Relaxed crystal structures

Ra3PbO (Pm-3m), relaxed in r2SCAN+rVV10:
{"group": "Pm-3m", "cell": {"a": 5.634}, "sites": [["Ra", "3c", 0, 0.5, 0.5], ["Pb", "1a", 0, 0, 0], ["O", "1b", 0.5, 0.5, 0.5]]}

RaPbO3 (Pm-3m), relaxed in r2SCAN+rVV10:
{"group": "Pm-3m", "cell": {"a": 4.318}, "sites": [["Ra", "1b", 0.5, 0.5, 0.5], ["Pb", "1a", 0, 0, 0], ["O", "3d", 0.5, 0, 0]]}

Na3LiPb (R3m), relaxed in r2SCAN+rVV10:
{"group": "R3m", "cell": {"a": 5.295, "c": 16.195}, "sites": [["Pb", "3a", 0, 0, 0], ["Na", "3a", 0, 0, 0.1959], ["Li", "3a", 0, 0, 0.3739], ["Na", "3a", 0, 0, 0.6014], ["Na", "3a", 0, 0, 0.787]]}

Mg3PbO (Pm-3m), relaxed in r2SCAN+rVV10:
{"group": "Pm-3m", "cell": {"a": 4.36}, "sites": [["Mg", "3c", 0, 0.5, 0.5], ["Pb", "1a", 0, 0, 0], ["O", "1b", 0.5, 0.5, 0.5]]}

Cd3PbO (Pm-3m), relaxed in r2SCAN+rVV10:
{"group": "Pm-3m", "cell": {"a": 4.664}, "sites": [["Cd", "3c", 0, 0.5, 0.5], ["Pb", "1a", 0, 0, 0], ["O", "1b", 0.5, 0.5, 0.5]]}

PbCdO3 (Pm-3m), relaxed in r2SCAN+rVV10:
{"group": "Pm-3m", "cell": {"a": 4.158}, "sites": [["Cd", "1b", 0.5, 0.5, 0.5], ["Pb", "1a", 0, 0, 0], ["O", "3d", 0.5, 0, 0]]}
